Relaxed structures: amorphous As24Si20Se56

A learned potential made each cell by melting and quenching, and set its density. DFT then relaxed only the atoms.

A cell of the glass (As20Se46Si16), relaxed in r2SCAN-D3:
82
Lattice="13.8117 0 0 0 13.8117 0 0 0 13.8117" pbc="T T T"
Se 1.548 4.311 0.05
Se 13.299 13.318 0.359
As 3.154 13.38 0.788
Se 1.57 8.574 0.898
As 1.156 1.032 1.132
As 8.65 10.518 1.311
Se 9.92 1.405 1.419
Se 4.531 10.236 1.637
As 7.402 8.386 1.93
As 11.613 13.259 1.993
Se 7.939 4.239 2.275
As 9.51 7.135 2.38
Si 3.086 8.792 2.604
Se 11.202 8.829 2.86
Si 9.79 3.071 3.003
Se 11.747 4.206 3.199
Se 4.082 6.839 3.302
Se 0.599 6.173 3.705
Se 12.609 0.302 3.926
Se 5.254 2.691 4.178
Se 9.542 11.976 4.311
Si 7.307 3.648 4.394
Se 2.153 9.464 4.569
Si 9.216 6.647 4.722
Si 2.346 7.179 4.746
Si 10.525 9.935 4.725
Se 8.985 2.18 4.935
Si 11.223 5.456 5.115
As 12.974 7.096 5.388
Se 7.321 5.607 5.603
As 11.325 12.901 5.671
Se 12.388 10.72 5.793
Se 9.158 8.583 5.981
Si 4.892 1.542 6.162
Se 4.675 13.064 6.202
Se 3.024 2.74 6.736
As 13.582 3.761 6.689
Se 0.88 13.448 6.679
Se 2.543 6.492 6.896
Se 11.234 4.244 7.036
As 0.215 6.088 7.418
Se 7.999 11.765 7.403
Se 6.711 1.713 7.546
Si 6.324 13.273 7.796
Si 1.708 1.361 7.958
Se 1.679 10.251 8.642
Si 1.166 12.462 8.726
As 9.462 1.398 8.806
Se 0.116 2.719 8.845
Se 11.831 8.935 8.757
Se 2.623 0.164 9.662
Se 9.136 3.573 9.677
Si 7.852 11.498 9.67
Si 13.477 10.164 9.761
Se 13.044 12.4 9.899
Se 5.95 12.723 10.015
Se 7.66 9.248 10.223
Se 3.081 4.465 10.393
Se 12.153 5.716 10.608
As 7.155 2.628 10.682
Se 9.775 11.948 10.735
As 10.174 0.48 10.932
As 5.169 5.582 10.996
As 11.529 8.007 10.972
Se 3.911 8.871 11.815
Se 13.513 9.174 11.792
As 1.841 5.82 11.933
As 8.269 1.204 12.364
Se 12.114 2.68 12.414
Se 6.263 4.062 12.483
Si 7.955 9.458 12.481
As 1.824 2.181 12.83
Se 2.464 11.916 12.763
As 12.032 5.045 12.936
As 3.972 6.694 12.885
Si 9.932 2.688 13.116
Se 9.605 4.903 13.297
Se 10.06 9.597 13.412
Se 7.094 11.329 13.44
Se 4.084 1.464 13.492
Se 7.093 7.581 13.504
Si 3.115 9.925 13.652

A cell of the glass (As18Se44Si16), relaxed in r2SCAN-D3:
78
Lattice="13.5848 0 0 0 13.5848 0 0 0 13.5848" pbc="T T T"
Si 11.34 8.537 0.791
Se 1.82 6.877 1.144
As 6.838 12.111 1.222
As 12.865 1.712 1.251
Se 13.128 9.927 1.284
Se 11.039 3.326 1.601
Se 11.414 13.392 1.725
Si 12.237 5.285 1.959
As 8.817 10.715 2.062
Se 10.708 6.97 2.362
Se 3.18 3.512 2.52
Si 12.78 11.76 2.622
Si 2.03 5.46 2.905
Se 7.578 8.889 2.994
Se 5.363 11.957 3.115
Se 1.338 12.418 3.107
Se 7.962 1.155 3.352
As 13.499 5.182 3.96
As 0.178 2.751 4.126
Se 6.446 4.456 4.397
Se 3.412 6.363 4.496
Si 6.719 13.164 4.459
As 4.109 4.048 4.727
Se 12.051 11.241 4.725
As 11.585 1.95 5.007
Si 7.16 2.403 5.112
Si 0.697 11.493 5.111
Si 7.742 9.563 5.163
As 10.125 3.951 5.261
Se 8.17 11.787 5.585
Se 1.737 9.59 5.842
Se 5.529 0.986 5.869
Se 5.851 8.54 5.968
Se 9.657 8.668 6.002
As 1.164 2.725 6.447
Se 8.725 2.651 6.758
Se 11.292 5.401 6.766
Se 1.363 12.887 6.825
Se 12.632 1.836 7.164
As 0.853 4.985 7.436
Si 2.35 10.941 7.606
Se 4.572 11.491 7.793
Si 5.716 9.512 8.029
As 3.298 5.129 8.123
Se 7.835 6.112 8.075
Si 8.877 8.133 8.086
Se 11.493 11.678 8.074
As 2.86 7.542 8.588
As 10.011 5.397 8.834
Se 7.755 9.949 8.957
As 13.354 12.499 9.247
Se 10.652 7.756 9.431
Se 6.966 0.563 9.498
As 5.925 2.767 9.542
Se 0.274 3.869 9.54
Se 4.949 8.099 9.61
Se 1.354 10.568 9.604
Se 10.549 1.522 9.709
As 10.296 11.088 10.11
Si 2.194 4.913 10.198
Se 3.13 0.374 10.575
Se 1.685 7.109 10.636
Si 8.553 1.536 10.814
Se 7.624 3.604 11.05
Si 4.342 2.202 11.288
Se 6.175 11.612 11.475
Se 12.122 11.995 11.479
Si 11.249 0.586 11.653
Se 3.212 4.042 12.058
Si 4.489 13 12.143
Se 13.053 1.754 12.414
Se 12.25 7.434 12.585
Se 9.261 0.573 12.783
Se 5.328 1.313 13.138
As 5.561 10.408 13.49
Se 3.432 11.555 13.547
As 0 5.727 13.58
Se 9.475 9.639 13.571

A cell of the glass (As20Se45Si16), relaxed in r2SCAN-D3:
81
Lattice="13.7499 0 0 0 13.7499 0 0 0 13.7499" pbc="T T T"
Se 6.959 1.027 0.439
Si 8.381 9.646 0.363
As 13.709 0.705 0.646
Se 4.555 3.521 0.613
Se 2.871 10.027 0.58
As 2.298 4.388 0.778
Se 11.536 13.472 1.296
Si 4.917 9.654 1.522
Se 8.704 11.591 1.502
Si 2.551 7.99 1.55
Se 9.312 7.987 1.637
As 11.119 2.593 1.779
Se 0.824 12.831 2.212
As 3.02 13.684 2.307
Se 10.959 5.013 2.543
Se 4.467 7.817 2.807
Se 0.644 8.115 2.768
Se 5.66 11.431 2.754
Se 9.081 2.154 2.996
As 0.52 5.821 3.604
As 2.792 2.093 3.702
As 3.531 11.824 3.858
Se 0.409 2.302 3.986
As 9.272 4.295 4.085
Se 6.34 0.627 4.71
Se 2.626 5.715 4.862
As 8.049 12.85 5.408
Si 4.553 13.203 5.518
Se 11.326 1.556 5.597
Se 13.057 6.459 5.587
As 2.89 1.093 5.914
As 0.303 0.992 6.026
As 10.803 3.858 6.109
As 6.578 10.694 6.244
Si 1.397 6.824 6.414
Se 11.584 11.927 6.394
Se 9.532 7.173 6.55
As 5.501 8.064 6.735
Se 1.754 9.065 6.749
Si 10.651 0.088 7.261
Se 4.915 12.024 7.413
As 0.572 2.975 7.515
Se 8.426 0.088 7.555
As 3.094 2.94 7.578
Si 7.679 8.019 7.667
Se 9.064 3.668 7.793
Se 8.096 10.25 8.047
Si 9.511 5.835 8.422
Se 1.854 6.048 8.501
Si 12.521 11.98 8.474
Si 2.544 8.231 8.717
Se 1.032 12.059 8.846
Se 4.77 8.608 8.953
Se 1.799 1.863 9.234
As 6.014 3.182 9.201
Se 11.688 0.226 9.276
Se 11.528 6.122 9.488
Se 12.05 9.993 9.471
Se 7.755 6.734 9.552
Si 0.316 10.553 10.407
Se 7.633 2.184 10.631
Se 4.811 4.533 10.741
Se 1.851 8.939 10.791
Si 11.145 5.383 11.643
Se 7.353 12.395 11.64
Se 4.207 0.812 11.659
Se 11.833 3.23 11.857
Si 6.463 0.741 11.958
Si 3.926 3.027 12.211
Se 9.607 9.451 12.206
As 0.398 13.644 12.167
Se 1.671 3.368 12.422
Se 9.044 5.64 12.494
Se 13.685 11.349 12.522
As 10.568 0.122 12.884
Se 12.28 6.88 12.997
As 9.972 2.536 13.254
Si 10.109 7.499 13.304
Se 2.444 6.564 13.519
Se 6.241 9.285 13.45
Si 8.396 13.109 13.55

A cell of the glass (As20Se46Si16), relaxed in r2SCAN-D3:
82
Lattice="13.8117 0 0 0 13.8117 0 0 0 13.8117" pbc="T T T"
Se 13.472 8.792 0.037
As 7.25 8.286 0.143
As 0.837 12.574 0.24
Se 5.353 0.64 0.383
Se 0.51 1.175 0.444
Si 11.265 8.448 0.543
Se 11.124 3.062 0.783
Se 5.87 5.295 1.229
Si 3.645 10.856 1.338
Si 10.447 1.04 1.549
Se 11.079 6.494 1.743
As 2.722 12.985 1.799
As 5.627 7.835 1.989
Si 0.38 9.545 2.095
Se 10.43 9.847 2.186
Se 5.759 10.806 2.229
Se 2.591 9.044 2.256
As 13.415 11.781 2.277
Se 8.336 0.877 2.364
As 4.494 3.804 2.655
Se 11.573 0.441 3.44
Si 11.296 8.075 3.394
Se 2.851 5.386 3.491
Se 0.077 2.737 3.628
Se 7.258 7.698 3.704
Se 1.365 12.54 3.75
Se 13.481 8.417 3.97
As 9.44 13.326 4.082
Se 6.281 3.913 4.267
Si 1.809 3.74 4.683
Se 3.262 2.031 5.208
Se 10.119 7.729 5.316
Se 10.948 4.222 5.427
As 5.689 7.935 5.566
Si 12.944 3.138 5.684
Se 5.801 10.318 5.928
Se 9.204 0.8 6.126
Si 4.964 3.304 6.057
Se 11.634 11.701 6.186
Se 2.199 9.256 6.486
Se 0.771 4.514 6.554
As 11.602 6.241 6.551
As 1.211 11.419 6.915
Si 11.107 13.781 7.07
Se 12.932 1.393 7.185
As 7.709 4.033 7.216
Se 4.207 5.139 7.217
Se 7.316 7.377 7.245
Se 6.258 2.065 7.446
Si 4.058 10.194 7.427
Se 3.288 12.321 7.758
Si 11.818 11.26 8.447
As 6.211 5.582 8.465
As 10.072 6.098 8.644
Se 9.441 3.785 8.893
Se 10.61 9.347 8.946
Se 0.152 11.121 9.137
Se 10.743 13.145 9.233
Se 4.403 9.032 9.319
Se 6.323 12.236 9.385
Se 2.221 2.605 9.859
Se 0.062 5.528 9.911
As 6.45 10.081 10.155
As 11.608 6.015 10.611
As 5.592 0.413 10.777
As 11.96 8.499 10.759
Se 12.458 2.362 11.119
Si 0.588 3.627 11.099
Se 5.379 3.7 11.7
Si 3.346 2.627 11.873
Se 6.087 7.286 12.076
As 3.705 0.335 12.429
Se 10.126 8.645 12.396
As 7.176 0.332 12.664
Se 2.688 6.104 12.827
Si 4.87 5.553 12.908
Se 4.183 10.619 12.914
Se 7.957 11.821 13.072
As 1.755 3.873 13.239
Si 12.308 1.611 13.258
Se 10.989 13.572 13.5
Si 6.286 10.495 13.768

A cell of the glass (As18Se44Si16), relaxed in r2SCAN-D3:
78
Lattice="13.5848 0 0 0 13.5848 0 0 0 13.5848" pbc="T T T"
Se 3.09 11.671 0.046
As 8.507 5.888 0.118
Se 3.969 3.344 0.243
Se 9.949 13.328 0.179
Se 7.469 10.248 0.54
Se 11.166 9.769 0.595
Se 3.542 7.167 0.652
As 13.556 6.581 0.954
Si 11.473 5.434 1.248
Se 6.503 13.208 1.749
Se 8.325 2.722 1.811
As 8.613 11.992 1.763
Se 9.936 6.724 2.212
Se 12.046 3.494 2.362
As 3.636 0.749 3.098
Si 7.13 1.302 3.165
Se 0.66 6.199 3.238
As 9.942 3.513 3.486
Se 1.707 2.148 3.6
As 1.528 8.402 3.646
As 10.486 1.123 3.865
Se 5.253 2.276 4.018
Se 13.113 9.525 4.492
Se 4.853 6.082 4.586
Se 5.456 10.07 4.703
Se 8.404 0.461 4.893
Se 3.198 12.905 5.05
Si 1.695 0.938 5.517
Se 8.159 7.588 5.726
Si 11.774 1.595 5.799
Se 7.716 3.963 5.838
As 2.357 7.778 5.931
Se 12.706 3.635 5.992
Si 6.472 5.967 5.964
Se 13.277 13.455 5.963
Si 6.878 9.343 6.367
As 3.692 9.908 6.354
Si 0.275 8.846 6.539
As 10.505 10.011 6.757
Se 2.355 2.11 7.371
Se 8.31 10.849 7.392
Se 12.62 7.186 7.548
Se 10.674 0.953 7.825
Se 6.023 0.345 7.907
Se 0.546 10.637 7.933
Se 5.262 9.009 7.951
As 0.289 3.153 8.056
Si 7.586 4.101 8.078
Se 6.127 5.786 8.315
As 10.492 8.093 8.317
As 11.882 11.19 8.583
As 12.922 0.942 8.826
Se 9.686 4.564 9.001
Si 6.855 2.106 9.141
Si 10.134 2.484 9.667
Se 3.092 12.322 9.855
Si 4.975 13.572 9.912
As 11.511 9.392 10.218
Se 4.88 2.324 10.382
Se 8.439 1.349 10.637
Se 11.991 2.105 10.856
Se 3.164 5.991 10.958
As 9.707 10.9 11.027
Se 5.012 9.22 11.453
Se 1.285 9.025 11.578
Se 6.109 12.569 11.604
Si 4.183 11.327 11.658
Se 6.737 4.94 11.78
Se 8.736 7.569 11.923
Si 3.237 7.96 12.117
Se 13.264 12.25 12.188
As 6.049 2.949 12.664
Si 11.135 11.613 12.798
Si 9.246 9.51 12.907
Se 10.422 4.63 12.955
Si 2.939 5.26 13.125
As 0.949 10.55 13.407
Se 0.827 4.546 13.563

A cell of the glass (As20Se45Si16), relaxed in r2SCAN-D3:
81
Lattice="13.7499 0 0 0 13.7499 0 0 0 13.7499" pbc="T T T"
Si 2.578 6.771 0.089
Si 8.164 2.134 0.539
Si 13.086 7.812 0.648
Si 10.768 9.649 0.63
As 6.94 10.321 0.815
As 4.711 11.409 0.766
Se 0.209 2.176 0.975
As 13.056 10.217 1.005
As 2.529 1.556 1.169
As 1.861 12.906 1.223
Se 3.068 4.87 1.258
Se 9.078 0.242 1.366
Se 2.704 8.654 1.403
As 13.264 13.69 1.516
Se 6.525 2.88 1.985
Se 5.096 13.164 2.337
Se 6.341 8.755 2.535
Se 13.43 6.788 2.701
Se 11.195 3.073 2.755
Se 9.112 6.277 2.8
Se 9.96 10.01 2.769
Si 1.519 8.01 3.255
As 10.11 1.242 3.403
Si 8.431 8.38 3.367
As 2.931 12.903 3.48
As 2.835 1.62 3.66
As 7.775 2.475 3.954
Se 13.068 13.62 3.953
Se 1.02 9.921 4.415
As 0.532 1.862 4.559
As 10.041 5.351 4.821
Se 2.847 6.97 4.796
As 7.636 4.647 5.127
Se 8.05 8.597 5.612
As 6.351 1.532 5.77
Si 2.55 8.985 5.838
Se 4.395 10.339 6.07
Si 9.665 7.15 6.343
As 7.574 13.203 6.526
Se 1.112 0.671 6.607
Se 11.75 8.035 6.581
Se 7.367 3.245 7.104
Se 12.341 11.57 7.097
Se 11.431 3.677 7.19
Se 9.601 0.481 7.303
Se 1.306 4.454 7.418
As 4.174 13.674 7.649
Se 1.961 8.747 8.028
Si 11.34 9.75 8.032
Si 1.644 2.302 8.134
Si 3.651 10.292 8.233
Se 8.801 6.334 8.33
Si 10.581 12.411 8.28
Se 9.224 10.567 8.399
Se 6.378 13.406 8.629
Si 13.177 4.034 8.652
Se 3.783 1.979 8.849
Si 10.391 4.773 8.901
Se 2.788 12.225 9.06
Se 5.48 9.737 9.465
Se 0.129 2.233 9.849
Se 9.486 2.983 9.972
Se 12.233 5.634 9.964
Se 12.202 9.197 10.071
Se 11.309 13.059 10.367
Se 7.043 5.435 11.166
Se 3.124 4.758 11.26
Si 11.679 11.018 11.371
As 4.523 10.2 11.623
Si 8.301 3.663 11.783
As 4.077 6.89 11.982
Se 7.094 1.771 12.305
Se 5.146 12.433 12.37
Se 6.41 8.998 12.615
Se 13.619 11.12 12.608
Se 9.827 10.904 12.73
Se 0.546 6.792 12.777
As 4.251 3.775 13.122
As 5.852 5.723 13.258
Se 9.545 3.856 13.683
Se 10.938 7.469 13.702
